Relaxed structures from a DFT study of the etch step *AlF + *F → AlF2(g) (the Al is an adatom, and takes F from the terrace) on RuAl(110) with 4.0 F per nm² on its terrace

They can include metastable forms and reference structures, such as a clean host or a free molecule. Learned potentials proposed many of the starting structures, and made any amorphous part.

A slab (Al33F5Ru32), relaxed in r2SCAN+rVV10 with the first 32 atoms held:
70
Lattice="11.9071 0 0 -5.9535 8.4196 0 0 0 22.5" pbc="T T F"
Al 1.488 0 6
Al 4.465 0 6
Al 7.442 0 6
Al 10.419 0 6
Ru 0 2.105 6
Ru 2.977 2.105 6
Ru 5.954 2.105 6
Ru 8.93 2.105 6
Al -1.488 4.21 6
Al 1.488 4.21 6
Al 4.465 4.21 6
Al 7.442 4.21 6
Ru -2.977 6.315 6
Ru 0 6.315 6
Ru 2.977 6.315 6
Ru 5.954 6.315 6
Ru 0 0 8.105
Ru 2.977 0 8.105
Ru 5.954 0 8.105
Ru 8.93 0 8.105
Al -1.488 2.105 8.105
Al 1.488 2.105 8.105
Al 4.465 2.105 8.105
Al 7.442 2.105 8.105
Ru -2.977 4.21 8.105
Ru 0 4.21 8.105
Ru 2.977 4.21 8.105
Ru 5.954 4.21 8.105
Al -4.465 6.315 8.105
Al -1.488 6.315 8.105
Al 1.488 6.315 8.105
Al 4.465 6.315 8.105
Al -1.488 4.201 10.13
Al 10.419 0.021 10.169
Ru 2.939 2.087 10.247
Ru 5.991 2.087 10.246
Al 1.477 4.221 10.157
Al 4.465 4.188 10.164
Al 7.453 4.221 10.157
Ru -2.971 6.314 10.181
Ru -0.005 6.314 10.181
Ru 2.984 6.329 10.18
Ru 5.946 6.329 10.18
Al -4.447 8.401 10.158
Al -1.488 8.415 10.211
Al 1.47 8.401 10.158
Ru 0.024 2.104 10.305
Ru 8.906 2.103 10.305
Al 4.465 2.101 12.229
Ru -2.905 4.305 12.213
Ru -0.072 4.305 12.213
Al -1.488 6.438 12.232
Ru 2.947 8.303 12.199
Ru 5.984 8.303 12.199
Ru 2.974 4.234 12.251
Ru 5.957 4.234 12.251
Al 1.46 6.257 12.252
Al 4.465 6.294 12.281
Al 7.47 6.257 12.252
Ru -3.071 8.397 12.276
Ru 0.094 8.397 12.276
Al 10.419 2.002 12.41
Al 1.462 2.241 12.608
Al 7.468 2.241 12.608
F -0.177 2.342 13.687
F 9.108 2.341 13.688
F 2.163 1.301 13.926
F 6.766 1.301 13.925
Al 4.465 4.133 14.186
F 4.466 4.219 15.825

A slab (Al33F5Ru32, net moment 2.6 μB), relaxed in r2SCAN+rVV10 with the first 32 atoms held:
70
Lattice="11.9071 0 0 -5.9535 8.4196 0 0 0 22.5" pbc="T T F"
Al 1.488 0 6
Al 4.465 0 6
Al 7.442 0 6
Al 10.419 0 6
Ru 0 2.105 6
Ru 2.977 2.105 6
Ru 5.954 2.105 6
Ru 8.93 2.105 6
Al -1.488 4.21 6
Al 1.488 4.21 6
Al 4.465 4.21 6
Al 7.442 4.21 6
Ru -2.977 6.315 6
Ru 0 6.315 6
Ru 2.977 6.315 6
Ru 5.954 6.315 6
Ru 0 0 8.105
Ru 2.977 0 8.105
Ru 5.954 0 8.105
Ru 8.93 0 8.105
Al -1.488 2.105 8.105
Al 1.488 2.105 8.105
Al 4.465 2.105 8.105
Al 7.442 2.105 8.105
Ru -2.977 4.21 8.105
Ru 0 4.21 8.105
Ru 2.977 4.21 8.105
Ru 5.954 4.21 8.105
Al -4.465 6.315 8.105
Al -1.488 6.315 8.105
Al 1.488 6.315 8.105
Al 4.465 6.315 8.105
Al 10.419 0.02 10.108
Al -1.489 4.194 10.11
Al -4.409 8.39 10.136
Al 1.432 8.389 10.136
Ru 2.932 2.089 10.242
Ru 5.998 2.089 10.242
Al 1.496 4.225 10.151
Al 4.465 4.19 10.163
Al 7.434 4.225 10.151
Ru -2.969 6.301 10.194
Ru -0.008 6.301 10.194
Ru 2.987 6.345 10.197
Ru 5.944 6.345 10.197
Al -1.488 8.415 10.225
Ru 0.029 2.09 10.391
Ru 8.901 2.089 10.391
Ru 2.967 8.369 12.14
Ru 5.964 8.368 12.142
Al 4.465 2.084 12.219
Ru -2.914 4.291 12.194
Ru -0.063 4.292 12.194
Ru 2.975 4.215 12.256
Ru 5.956 4.215 12.256
Al 1.483 6.262 12.271
Al 4.465 6.281 12.299
Al 7.448 6.261 12.271
Al -1.489 6.446 12.258
Ru -3.089 8.393 12.291
Ru 0.112 8.393 12.291
Al 10.42 2.076 12.543
Al 1.501 2.253 12.749
Al 7.429 2.252 12.748
F -0.151 2.327 13.799
F 9.083 2.329 13.797
F 2.193 1.245 14.012
F 6.738 1.245 14.012
Al 4.465 4.095 14.191
F 4.465 4.139 15.831

A slab (Al33F5Ru32), relaxed in r2SCAN+rVV10 with the first 32 atoms held:
70
Lattice="11.9071 0 0 -5.9535 8.4196 0 0 0 22.5" pbc="T T F"
Al 1.488 0 6
Al 4.465 0 6
Al 7.442 0 6
Al 10.419 0 6
Ru 0 2.105 6
Ru 2.977 2.105 6
Ru 5.954 2.105 6
Ru 8.93 2.105 6
Al -1.488 4.21 6
Al 1.488 4.21 6
Al 4.465 4.21 6
Al 7.442 4.21 6
Ru -2.977 6.315 6
Ru 0 6.315 6
Ru 2.977 6.315 6
Ru 5.954 6.315 6
Ru 0 0 8.105
Ru 2.977 0 8.105
Ru 5.954 0 8.105
Ru 8.93 0 8.105
Al -1.488 2.105 8.105
Al 1.488 2.105 8.105
Al 4.465 2.105 8.105
Al 7.442 2.105 8.105
Ru -2.977 4.21 8.105
Ru 0 4.21 8.105
Ru 2.977 4.21 8.105
Ru 5.954 4.21 8.105
Al -4.465 6.315 8.105
Al -1.488 6.315 8.105
Al 1.488 6.315 8.105
Al 4.465 6.315 8.105
Al -1.488 4.236 10.136
Al 1.481 4.219 10.135
Al 7.434 4.219 10.143
Al 1.485 0.001 10.152
Al 4.475 0.003 10.151
Al 7.454 0.035 10.176
Al 10.398 0.01 10.179
Ru -0.001 2.106 10.236
Ru 2.973 2.087 10.203
Ru 5.951 2.111 10.185
Ru 8.943 2.122 10.207
Al 4.48 4.221 10.193
Ru -2.976 6.318 10.242
Ru 5.961 6.328 10.202
Ru 0.018 6.334 10.31
Ru 2.95 6.329 10.256
Ru 5.922 0.038 12.212
Ru 2.975 0.104 12.194
Ru 2.926 4.117 12.247
Ru 8.931 4.057 12.2
Ru -0.023 4.166 12.182
Ru 5.981 8.252 12.211
Ru 8.896 0.021 12.275
Al 10.436 1.979 12.342
Al 4.51 2.137 12.253
Al 7.407 2.061 12.26
Ru 6.032 4.231 12.326
Al 4.456 6.237 12.256
Al 1.428 2.051 12.374
Al -4.371 6.279 12.392
Al -1.554 6.268 12.389
Al 1.499 6.204 12.566
F -0.035 2.219 13.641
F -0.189 6.497 13.636
F -2.906 6.384 13.694
F 2.316 7.044 13.899
Al 4.368 4.194 14.179
F 4.413 4.132 15.819

A slab (Al33F5Ru32), relaxed in r2SCAN+rVV10 with the first 32 atoms held:
70
Lattice="11.9071 0 0 -5.9535 8.4196 0 0 0 22.5" pbc="T T F"
Al 1.488 0 6
Al 4.465 0 6
Al 7.442 0 6
Al 10.419 0 6
Ru 0 2.105 6
Ru 2.977 2.105 6
Ru 5.954 2.105 6
Ru 8.93 2.105 6
Al -1.488 4.21 6
Al 1.488 4.21 6
Al 4.465 4.21 6
Al 7.442 4.21 6
Ru -2.977 6.315 6
Ru 0 6.315 6
Ru 2.977 6.315 6
Ru 5.954 6.315 6
Ru 0 0 8.105
Ru 2.977 0 8.105
Ru 5.954 0 8.105
Ru 8.93 0 8.105
Al -1.488 2.105 8.105
Al 1.488 2.105 8.105
Al 4.465 2.105 8.105
Al 7.442 2.105 8.105
Ru -2.977 4.21 8.105
Ru 0 4.21 8.105
Ru 2.977 4.21 8.105
Ru 5.954 4.21 8.105
Al -4.465 6.315 8.105
Al -1.488 6.315 8.105
Al 1.488 6.315 8.105
Al 4.465 6.315 8.105
Al 1.489 4.191 10.129
Al 7.44 4.189 10.147
Ru -0.01 2.096 10.238
Ru 2.99 2.092 10.243
Al -1.488 4.187 10.156
Al 4.46 4.199 10.205
Ru -2.98 6.302 10.188
Ru -0.007 6.298 10.173
Ru 2.978 6.317 10.16
Ru 5.953 6.319 10.173
Al -4.449 8.409 10.192
Al -1.489 8.398 10.201
Al 1.48 8.393 10.168
Al 4.473 8.407 10.155
Ru 5.959 2.079 10.318
Ru 8.922 2.086 10.295
Ru -2.981 4.381 12.221
Ru 0.047 4.353 12.218
Al 4.448 6.332 12.194
Al 1.518 6.407 12.216
Ru 3.027 8.404 12.199
Ru 5.924 8.384 12.227
Ru 2.992 -0.001 12.3
Al 1.445 2.142 12.318
Ru 2.867 4.288 12.299
Ru 6.001 4.326 12.293
Al -4.46 6.421 12.263
Al -1.45 6.394 12.252
Ru 0.069 8.39 12.259
Al -1.455 2.256 12.412
Al 4.431 2.273 12.379
Al 7.49 2.267 12.554
F -0.069 1.853 13.644
F 9.139 1.827 13.656
F 3.911 1.367 13.815
F 6.619 1.403 13.827
Al 4.454 4.399 14.191
F 4.429 4.557 15.824

A slab (Al33F5Ru32, net moment 2.8 μB), relaxed in r2SCAN+rVV10 with the first 32 atoms held:
70
Lattice="11.9071 0 0 -5.9535 8.4196 0 0 0 22.5" pbc="T T F"
Al 1.488 0 6
Al 4.465 0 6
Al 7.442 0 6
Al 10.419 0 6
Ru 0 2.105 6
Ru 2.977 2.105 6
Ru 5.954 2.105 6
Ru 8.93 2.105 6
Al -1.488 4.21 6
Al 1.488 4.21 6
Al 4.465 4.21 6
Al 7.442 4.21 6
Ru -2.977 6.315 6
Ru 0 6.315 6
Ru 2.977 6.315 6
Ru 5.954 6.315 6
Ru 0 0 8.105
Ru 2.977 0 8.105
Ru 5.954 0 8.105
Ru 8.93 0 8.105
Al -1.488 2.105 8.105
Al 1.488 2.105 8.105
Al 4.465 2.105 8.105
Al 7.442 2.105 8.105
Ru -2.977 4.21 8.105
Ru 0 4.21 8.105
Ru 2.977 4.21 8.105
Ru 5.954 4.21 8.105
Al -4.465 6.315 8.105
Al -1.488 6.315 8.105
Al 1.488 6.315 8.105
Al 4.465 6.315 8.105
Al 1.514 0.022 10.117
Al 4.469 0.003 10.132
Al 1.533 4.201 10.093
Al 7.39 4.245 10.145
Al -1.479 4.258 10.069
Al 7.445 0.045 10.169
Al 10.386 0.025 10.168
Ru 2.976 2.083 10.21
Ru 5.946 2.11 10.201
Al 4.465 4.226 10.198
Ru 5.955 6.36 10.226
Ru -0.001 2.117 10.275
Ru 8.944 2.155 10.284
Ru -2.97 6.31 10.287
Ru 2.934 6.342 10.252
Ru 0.038 6.306 10.379
Ru 9.017 3.937 12.138
Ru 0.017 4.207 12.105
Ru 2.975 0.05 12.193
Ru 5.887 0.024 12.191
Ru 6.043 8.156 12.164
Ru 8.89 0.062 12.253
Al 4.455 2.15 12.268
Ru 2.865 4.17 12.263
Ru 5.96 4.241 12.323
Al 4.389 6.249 12.281
Al 1.469 2.02 12.412
Al 7.313 2.078 12.355
Al 10.559 1.891 12.462
Al -4.322 6.141 12.463
Al -1.537 6.241 12.485
Al 1.523 6.287 12.732
F 0.052 2.147 13.72
F -0.174 6.601 13.727
F -2.893 6.426 13.756
F 2.352 7.18 14.008
Al 4.299 4.202 14.196
F 4.359 4.146 15.836

A slab (Al32F3Ru32, net moment 1.1 μB), relaxed in r2SCAN+rVV10 with the first 32 atoms held:
67
Lattice="11.9071 0 0 -5.9535 8.4196 0 0 0 22.5" pbc="T T F"
Al 1.488 0 6
Al 4.465 0 6
Al 7.442 0 6
Al 10.419 0 6
Ru 0 2.105 6
Ru 2.977 2.105 6
Ru 5.954 2.105 6
Ru 8.93 2.105 6
Al -1.488 4.21 6
Al 1.488 4.21 6
Al 4.465 4.21 6
Al 7.442 4.21 6
Ru -2.977 6.315 6
Ru 0 6.315 6
Ru 2.977 6.315 6
Ru 5.954 6.315 6
Ru 0 0 8.105
Ru 2.977 0 8.105
Ru 5.954 0 8.105
Ru 8.93 0 8.105
Al -1.488 2.105 8.105
Al 1.488 2.105 8.105
Al 4.465 2.105 8.105
Al 7.442 2.105 8.105
Ru -2.977 4.21 8.105
Ru 0 4.21 8.105
Ru 2.977 4.21 8.105
Ru 5.954 4.21 8.105
Al -4.465 6.315 8.105
Al -1.488 6.315 8.105
Al 1.488 6.315 8.105
Al 4.465 6.315 8.105
Al 1.551 0.046 10.116
Al 7.381 4.249 10.142
Al -1.424 4.26 10.112
Al 4.475 0.019 10.163
Al 7.43 0.018 10.193
Al 10.357 0.035 10.151
Ru 2.982 2.119 10.189
Ru 5.957 2.12 10.197
Al 1.5 4.223 10.175
Al 4.448 4.218 10.204
Ru 0.004 6.332 10.24
Ru 2.986 6.324 10.194
Ru -0.007 2.093 10.257
Ru 8.93 2.169 10.279
Ru -2.982 6.306 10.269
Ru 5.946 6.373 10.289
Ru 8.997 3.918 12.119
Ru 6.029 8.096 12.132
Ru 3.003 0.058 12.219
Ru -0.008 4.152 12.211
Ru 5.89 0.053 12.267
Al 1.496 2.019 12.32
Al 4.462 2.172 12.275
Ru 2.9 4.186 12.299
Ru 5.974 4.269 12.274
Al 1.468 6.315 12.293
Ru 2.953 8.414 12.277
Al 10.561 1.87 12.423
Al 7.315 2.05 12.355
Al -1.488 6.24 12.369
Al 4.317 6.237 12.403
Al -4.267 6.147 12.475
F -0.121 6.397 13.641
F 0.031 2.238 13.668
F -2.835 6.362 13.719

A slab (Al32F3Ru32, net moment 0.9 μB), relaxed in r2SCAN+rVV10 with the first 32 atoms held:
67
Lattice="11.9071 0 0 -5.9535 8.4196 0 0 0 22.5" pbc="T T F"
Al 1.488 0 6
Al 4.465 0 6
Al 7.442 0 6
Al 10.419 0 6
Ru 0 2.105 6
Ru 2.977 2.105 6
Ru 5.954 2.105 6
Ru 8.93 2.105 6
Al -1.488 4.21 6
Al 1.488 4.21 6
Al 4.465 4.21 6
Al 7.442 4.21 6
Ru -2.977 6.315 6
Ru 0 6.315 6
Ru 2.977 6.315 6
Ru 5.954 6.315 6
Ru 0 0 8.105
Ru 2.977 0 8.105
Ru 5.954 0 8.105
Ru 8.93 0 8.105
Al -1.488 2.105 8.105
Al 1.488 2.105 8.105
Al 4.465 2.105 8.105
Al 7.442 2.105 8.105
Ru -2.977 4.21 8.105
Ru 0 4.21 8.105
Ru 2.977 4.21 8.105
Ru 5.954 4.21 8.105
Al -4.465 6.315 8.105
Al -1.488 6.315 8.105
Al 1.488 6.315 8.105
Al 4.465 6.315 8.105
Al 1.487 0.008 10.159
Al 4.466 0.008 10.155
Al 7.445 0.01 10.182
Al 10.415 0.011 10.183
Ru 8.928 2.109 10.202
Al -1.484 4.21 10.185
Al 1.487 4.23 10.164
Al 4.466 4.23 10.161
Al 7.438 4.212 10.183
Ru -2.976 6.313 10.191
Ru -0.005 6.322 10.195
Ru 2.977 6.327 10.182
Ru 5.958 6.323 10.195
Ru 0.012 2.11 10.252
Ru 2.977 2.116 10.268
Ru 5.944 2.111 10.251
Ru 2.981 4.283 12.226
Ru 5.905 4.262 12.247
Ru -2.972 8.271 12.224
Ru -0.045 8.311 12.243
Ru 5.997 8.319 12.248
Ru 8.926 0.055 12.279
Al -1.448 2.075 12.327
Al 7.39 2.075 12.34
Ru 8.926 4.107 12.272
Ru 0.051 4.252 12.252
Al -1.496 6.198 12.27
Al 7.453 6.209 12.27
Al 1.52 6.341 12.25
Al 4.433 6.348 12.251
Al 1.535 2.037 12.407
Al 4.433 2.041 12.4
F 0.285 2.329 13.704
F 2.998 2.306 13.659
F 5.724 2.294 13.687

A slab (Al32F3Ru32, net moment 1 μB), relaxed in r2SCAN+rVV10 with the first 32 atoms held:
67
Lattice="11.9071 0 0 -5.9535 8.4196 0 0 0 22.5" pbc="T T F"
Al 1.488 0 6
Al 4.465 0 6
Al 7.442 0 6
Al 10.419 0 6
Ru 0 2.105 6
Ru 2.977 2.105 6
Ru 5.954 2.105 6
Ru 8.93 2.105 6
Al -1.488 4.21 6
Al 1.488 4.21 6
Al 4.465 4.21 6
Al 7.442 4.21 6
Ru -2.977 6.315 6
Ru 0 6.315 6
Ru 2.977 6.315 6
Ru 5.954 6.315 6
Ru 0 0 8.105
Ru 2.977 0 8.105
Ru 5.954 0 8.105
Ru 8.93 0 8.105
Al -1.488 2.105 8.105
Al 1.488 2.105 8.105
Al 4.465 2.105 8.105
Al 7.442 2.105 8.105
Ru -2.977 4.21 8.105
Ru 0 4.21 8.105
Ru 2.977 4.21 8.105
Ru 5.954 4.21 8.105
Al -4.465 6.315 8.105
Al -1.488 6.315 8.105
Al 1.488 6.315 8.105
Al 4.465 6.315 8.105
Ru -0.004 2.1 10.196
Ru 2.977 2.094 10.183
Ru 5.957 2.1 10.197
Ru 8.93 2.11 10.189
Al -1.483 4.211 10.181
Al 1.488 4.194 10.162
Al 4.465 4.194 10.161
Al 7.437 4.211 10.181
Ru -2.977 6.312 10.209
Al -4.464 8.411 10.181
Al -1.49 8.411 10.182
Al 1.488 8.416 10.157
Al 4.465 8.416 10.157
Ru 0.009 6.311 10.252
Ru 2.977 6.307 10.263
Ru 5.945 6.311 10.252
Ru -0.049 0.103 12.244
Ru 6.003 0.101 12.245
Ru 8.931 0.137 12.227
Ru 2.978 4.128 12.229
Ru 5.904 4.15 12.245
Ru 0.05 4.154 12.247
Al 1.52 2.064 12.255
Al 4.432 2.061 12.256
Al -1.505 2.21 12.268
Al 7.461 2.208 12.269
Ru -2.978 4.317 12.268
Al -1.428 6.338 12.348
Ru -2.978 8.349 12.275
Al 7.378 6.338 12.352
Al 1.53 6.362 12.394
Al 4.428 6.36 12.393
F 0.235 6.159 13.689
F 2.983 6.153 13.662
F 5.734 6.172 13.685

A slab (Al32F3Ru32, net moment 0.5 μB), relaxed in r2SCAN+rVV10 with the first 32 atoms held:
67
Lattice="11.9071 0 0 -5.9535 8.4196 0 0 0 22.5" pbc="T T F"
Al 1.488 0 6
Al 4.465 0 6
Al 7.442 0 6
Al 10.419 0 6
Ru 0 2.105 6
Ru 2.977 2.105 6
Ru 5.954 2.105 6
Ru 8.93 2.105 6
Al -1.488 4.21 6
Al 1.488 4.21 6
Al 4.465 4.21 6
Al 7.442 4.21 6
Ru -2.977 6.315 6
Ru 0 6.315 6
Ru 2.977 6.315 6
Ru 5.954 6.315 6
Ru 0 0 8.105
Ru 2.977 0 8.105
Ru 5.954 0 8.105
Ru 8.93 0 8.105
Al -1.488 2.105 8.105
Al 1.488 2.105 8.105
Al 4.465 2.105 8.105
Al 7.442 2.105 8.105
Ru -2.977 4.21 8.105
Ru 0 4.21 8.105
Ru 2.977 4.21 8.105
Ru 5.954 4.21 8.105
Al -4.465 6.315 8.105
Al -1.488 6.315 8.105
Al 1.488 6.315 8.105
Al 4.465 6.315 8.105
Al 4.465 4.225 10.139
Al 1.494 0.011 10.158
Al 4.465 0.019 10.214
Al 7.437 0.011 10.157
Ru 0.001 2.099 10.178
Ru 2.981 2.112 10.188
Ru 5.95 2.112 10.188
Ru 8.929 2.1 10.178
Al -1.488 4.208 10.161
Al 1.481 4.203 10.197
Al 7.449 4.204 10.197
Ru 2.965 6.322 10.227
Ru 5.965 6.322 10.226
Al 4.464 8.418 10.19
Ru -2.987 6.315 10.265
Ru 0.011 6.315 10.265
Al 10.417 1.979 12.233
Al 1.476 2.202 12.243
Al 7.453 2.207 12.242
Ru 0.064 0.031 12.262
Ru 8.862 0.033 12.264
Ru 2.838 0.067 12.288
Ru 6.095 0.068 12.287
Al 4.467 1.972 12.255
Ru -2.885 4.118 12.278
Ru -0.092 4.116 12.278
Ru 3.085 4.17 12.266
Ru 5.846 4.175 12.266
Al 4.465 6.375 12.289
Al -1.487 6.539 12.284
Al 1.518 6.119 12.372
Al 7.413 6.127 12.376
F -1.484 5.48 13.684
F -4.027 7.009 13.822
F 1.079 7.017 13.817

A slab (Al32F3Ru32, net moment 1.2 μB), relaxed in r2SCAN+rVV10 with the first 32 atoms held:
67
Lattice="11.9071 0 0 -5.9535 8.4196 0 0 0 22.5" pbc="T T F"
Al 1.488 0 6
Al 4.465 0 6
Al 7.442 0 6
Al 10.419 0 6
Ru 0 2.105 6
Ru 2.977 2.105 6
Ru 5.954 2.105 6
Ru 8.93 2.105 6
Al -1.488 4.21 6
Al 1.488 4.21 6
Al 4.465 4.21 6
Al 7.442 4.21 6
Ru -2.977 6.315 6
Ru 0 6.315 6
Ru 2.977 6.315 6
Ru 5.954 6.315 6
Ru 0 0 8.105
Ru 2.977 0 8.105
Ru 5.954 0 8.105
Ru 8.93 0 8.105
Al -1.488 2.105 8.105
Al 1.488 2.105 8.105
Al 4.465 2.105 8.105
Al 7.442 2.105 8.105
Ru -2.977 4.21 8.105
Ru 0 4.21 8.105
Ru 2.977 4.21 8.105
Ru 5.954 4.21 8.105
Al -4.465 6.315 8.105
Al -1.488 6.315 8.105
Al 1.488 6.315 8.105
Al 4.465 6.315 8.105
Al -1.428 4.171 10.141
Al 7.377 4.162 10.11
Al 4.404 8.376 10.117
Ru 2.969 2.097 10.195
Ru 5.949 2.089 10.24
Al 1.506 4.202 10.204
Al 4.454 4.199 10.174
Ru -0.003 6.301 10.198
Ru 2.971 6.303 10.19
Al -4.404 8.387 10.152
Al -1.477 8.403 10.193
Al 1.478 8.403 10.161
Ru 0.007 2.048 10.288
Ru 8.934 2.114 10.269
Ru -2.976 6.251 10.279
Ru 5.96 6.33 10.256
Ru -0.077 0.318 12.135
Ru -3.047 4.498 12.118
Ru 5.961 4.264 12.208
Ru 2.948 8.357 12.218
Ru 3 0.002 12.278
Al 4.487 2.097 12.296
Ru -0.021 4.147 12.274
Ru 3.056 4.23 12.298
Al 1.492 6.241 12.278
Al 4.46 6.397 12.322
Ru 0.064 8.358 12.266
Al 1.635 2.178 12.4
Al 7.438 2.175 12.369
Al -1.365 6.363 12.36
Al -4.61 6.544 12.422
Al 10.218 2.268 12.473
F 6.056 2.042 13.638
F 8.778 2.053 13.718
F 5.913 6.19 13.668

A slab (Al32F3Ru32, net moment 0.8 μB), relaxed in r2SCAN+rVV10 with the first 32 atoms held:
67
Lattice="11.9071 0 0 -5.9535 8.4196 0 0 0 22.5" pbc="T T F"
Al 1.488 0 6
Al 4.465 0 6
Al 7.442 0 6
Al 10.419 0 6
Ru 0 2.105 6
Ru 2.977 2.105 6
Ru 5.954 2.105 6
Ru 8.93 2.105 6
Al -1.488 4.21 6
Al 1.488 4.21 6
Al 4.465 4.21 6
Al 7.442 4.21 6
Ru -2.977 6.315 6
Ru 0 6.315 6
Ru 2.977 6.315 6
Ru 5.954 6.315 6
Ru 0 0 8.105
Ru 2.977 0 8.105
Ru 5.954 0 8.105
Ru 8.93 0 8.105
Al -1.488 2.105 8.105
Al 1.488 2.105 8.105
Al 4.465 2.105 8.105
Al 7.442 2.105 8.105
Ru -2.977 4.21 8.105
Ru 0 4.21 8.105
Ru 2.977 4.21 8.105
Ru 5.954 4.21 8.105
Al -4.465 6.315 8.105
Al -1.488 6.315 8.105
Al 1.488 6.315 8.105
Al 4.465 6.315 8.105
Al 4.52 4.17 10.141
Al 7.439 0 10.169
Ru 5.957 2.09 10.198
Ru 8.935 2.102 10.218
Al -1.5 4.209 10.185
Al 1.427 4.186 10.163
Al 7.459 4.205 10.196
Ru -2.979 6.312 10.169
Ru 0.003 6.32 10.173
Ru 5.945 6.303 10.182
Al -4.468 8.396 10.165
Al -1.497 8.414 10.153
Al 4.481 8.399 10.198
Ru 0.004 2.094 10.286
Ru 2.965 2.105 10.284
Ru 2.976 6.274 10.262
Ru 3.005 4.472 12.147
Al -4.429 6.281 12.221
Al -1.505 6.379 12.206
Ru -2.959 8.382 12.232
Ru 5.909 0.066 12.253
Al 10.356 1.905 12.304
Al 7.448 2.105 12.292
Ru 5.961 4.212 12.272
Ru -2.95 4.261 12.312
Ru -0.061 4.297 12.281
Al 1.328 6.362 12.337
Al 4.623 6.411 12.342
Ru 2.917 8.322 12.265
Ru -5.831 8.398 12.289
Al 4.466 2.208 12.353
Al 1.581 2.304 12.486
F 3.159 1.971 13.656
F -1.453 3.007 13.681
F 0.704 1.487 13.792

A slab (Al33F5Ru32, net moment 0.9 μB), relaxed in r2SCAN+rVV10 with the first 32 atoms held:
70
Lattice="11.9071 0 0 -5.9535 8.4196 0 0 0 22.5" pbc="T T F"
Al 1.488 0 6
Al 4.465 0 6
Al 7.442 0 6
Al 10.419 0 6
Ru 0 2.105 6
Ru 2.977 2.105 6
Ru 5.954 2.105 6
Ru 8.93 2.105 6
Al -1.488 4.21 6
Al 1.488 4.21 6
Al 4.465 4.21 6
Al 7.442 4.21 6
Ru -2.977 6.315 6
Ru 0 6.315 6
Ru 2.977 6.315 6
Ru 5.954 6.315 6
Ru 0 0 8.105
Ru 2.977 0 8.105
Ru 5.954 0 8.105
Ru 8.93 0 8.105
Al -1.488 2.105 8.105
Al 1.488 2.105 8.105
Al 4.465 2.105 8.105
Al 7.442 2.105 8.105
Ru -2.977 4.21 8.105
Ru 0 4.21 8.105
Ru 2.977 4.21 8.105
Ru 5.954 4.21 8.105
Al -4.465 6.315 8.105
Al -1.488 6.315 8.105
Al 1.488 6.315 8.105
Al 4.465 6.315 8.105
Al 7.441 0.009 10.072
Al -1.485 4.215 10.138
Al 4.462 4.214 10.138
Al 1.488 0.001 10.154
Al 1.488 4.215 10.215
Al 7.442 4.215 10.202
Ru -2.972 6.311 10.189
Ru 0.004 6.302 10.191
Ru 2.973 6.302 10.192
Ru 5.948 6.31 10.189
Al -1.509 8.413 10.175
Al 4.487 8.413 10.176
Ru -0.013 2.107 10.275
Ru 2.99 2.107 10.275
Ru 5.952 2.116 10.276
Ru 8.932 2.115 10.276
Ru -2.848 4.293 12.245
Ru 5.825 4.294 12.246
Al 7.443 6.173 12.246
Ru 0.169 8.38 12.218
Ru 2.807 8.379 12.215
Al 1.488 2.318 12.305
Ru -0.143 4.271 12.273
Ru 3.119 4.271 12.273
Al 1.488 6.156 12.293
Al -1.464 6.463 12.27
Al 4.441 6.463 12.271
Ru -5.846 8.326 12.281
Ru -3.082 8.327 12.281
Al 4.513 1.845 12.405
Al 10.371 1.842 12.405
Al 7.441 2.292 12.451
F 1.492 1.282 13.724
F -1.306 2.892 13.791
F 4.274 2.89 13.792
Al 7.456 0.339 14.359
F 7.443 2.127 14.374
F 1.496 8.188 15.897

A slab (Al33F5Ru32, net moment 1.6 μB), relaxed in r2SCAN+rVV10 with the first 32 atoms held:
70
Lattice="11.9071 0 0 -5.9535 8.4196 0 0 0 22.5" pbc="T T F"
Al 1.488 0 6
Al 4.465 0 6
Al 7.442 0 6
Al 10.419 0 6
Ru 0 2.105 6
Ru 2.977 2.105 6
Ru 5.954 2.105 6
Ru 8.93 2.105 6
Al -1.488 4.21 6
Al 1.488 4.21 6
Al 4.465 4.21 6
Al 7.442 4.21 6
Ru -2.977 6.315 6
Ru 0 6.315 6
Ru 2.977 6.315 6
Ru 5.954 6.315 6
Ru 0 0 8.105
Ru 2.977 0 8.105
Ru 5.954 0 8.105
Ru 8.93 0 8.105
Al -1.488 2.105 8.105
Al 1.488 2.105 8.105
Al 4.465 2.105 8.105
Al 7.442 2.105 8.105
Ru -2.977 4.21 8.105
Ru 0 4.21 8.105
Ru 2.977 4.21 8.105
Ru 5.954 4.21 8.105
Al -4.465 6.315 8.105
Al -1.488 6.315 8.105
Al 1.488 6.315 8.105
Al 4.465 6.315 8.105
Al 1.527 0.033 10.144
Al 10.419 0.035 10.115
Al -1.474 4.222 10.134
Al 7.468 4.234 10.13
Al 1.443 8.406 10.137
Al 4.47 0 10.208
Ru 2.995 2.106 10.226
Al 1.49 4.215 10.162
Al 4.428 4.216 10.163
Ru -2.983 6.32 10.191
Ru -0.002 6.313 10.177
Ru 2.989 6.344 10.197
Ru 5.952 6.365 10.231
Ru -0.012 2.11 10.257
Ru 5.971 2.103 10.325
Ru 8.898 2.095 10.362
Ru 5.962 4.21 12.187
Ru -2.882 4.272 12.202
Ru -0.018 4.272 12.23
Al 1.47 6.256 12.244
Al -1.457 6.398 12.246
Ru 5.949 8.24 12.167
Ru 2.987 8.32 12.156
Al 1.439 2.067 12.339
Ru 2.918 4.174 12.294
Al -4.404 6.227 12.329
Al 4.421 6.199 12.338
Ru -3.054 8.402 12.275
Ru 0.091 8.38 12.269
Al 10.472 2.01 12.448
Al 4.415 2.031 12.466
Al 7.467 2.272 12.684
F -0.041 2.258 13.675
F 9.18 2.381 13.728
F 6.893 1.194 13.94
Al 4.833 3.957 14.29
F 4.401 2.24 14.402
F 4.713 4.656 15.773
